Relaxed surfaces of NbPTe (Immm)

Miller indices refer to the conventional cell with roughly a = 3.6 Å, b = 13.3 Å, c = 5.0 Å. A slab's termination, or an adsorbate's site, needn't be the most stable one. Unless it was free, the lattice is the bulk crystal's, which may come from another functional.

A (011) slab (6 Nb, 6 P and 6 Te atoms), relaxed in r2SCAN+rVV10:
18
Lattice="3.5479 0 0 1.774 7.0113 0 0 0 27.1665" pbc="T T F"
Te 1.774 3.403 7.251
P 3.548 6.666 7.696
Nb 3.548 1.378 8.459
Nb 1.774 5.664 9.33
P 1.774 0.473 10.048
Te 3.548 3.535 10.196
Te 1.774 5.417 12.204
P 1.774 1.408 12.368
Nb 3.548 3.223 13.05
Nb 3.548 0.57 14.116
P 1.774 2.386 14.798
Te 3.548 5.388 14.962
Te 3.548 0.259 16.97
P 1.774 3.32 17.118
Nb 3.548 5.142 17.837
Nb 3.548 2.416 18.707
P 1.774 4.139 19.47
Te 1.774 0.39 19.915

A (001) slab (10 Nb, 10 P and 10 Te atoms), relaxed in r2SCAN+rVV10:
30
Lattice="3.5479 0 0 0 13.0397 0 0 0 27.5958" pbc="T T F"
P 1.774 0 7.546
Te 1.774 3.669 8.368
Te 1.774 9.371 8.368
Nb 0 1.397 8.838
Nb 0 11.642 8.838
P 0 6.52 9.891
P 1.774 0 10.075
Nb 1.774 5.019 11.065
Nb 1.774 8.021 11.065
Te 0 2.764 11.251
Te 0 10.276 11.251
P 0 6.52 12.181
P 1.774 0 12.488
Nb 0 1.428 13.798
Te 1.774 3.878 13.798
Te 1.774 9.162 13.798
Nb 0 11.612 13.798
P 1.774 0 15.107
P 0 6.52 15.414
Te 0 2.764 16.345
Te 0 10.276 16.345
Nb 1.774 5.019 16.531
Nb 1.774 8.021 16.531
P 1.774 0 17.521
P 0 6.52 17.705
Nb 0 1.397 18.758
Nb 0 11.642 18.758
Te 1.774 3.669 19.227
Te 1.774 9.371 19.227
P 1.774 0 20.05
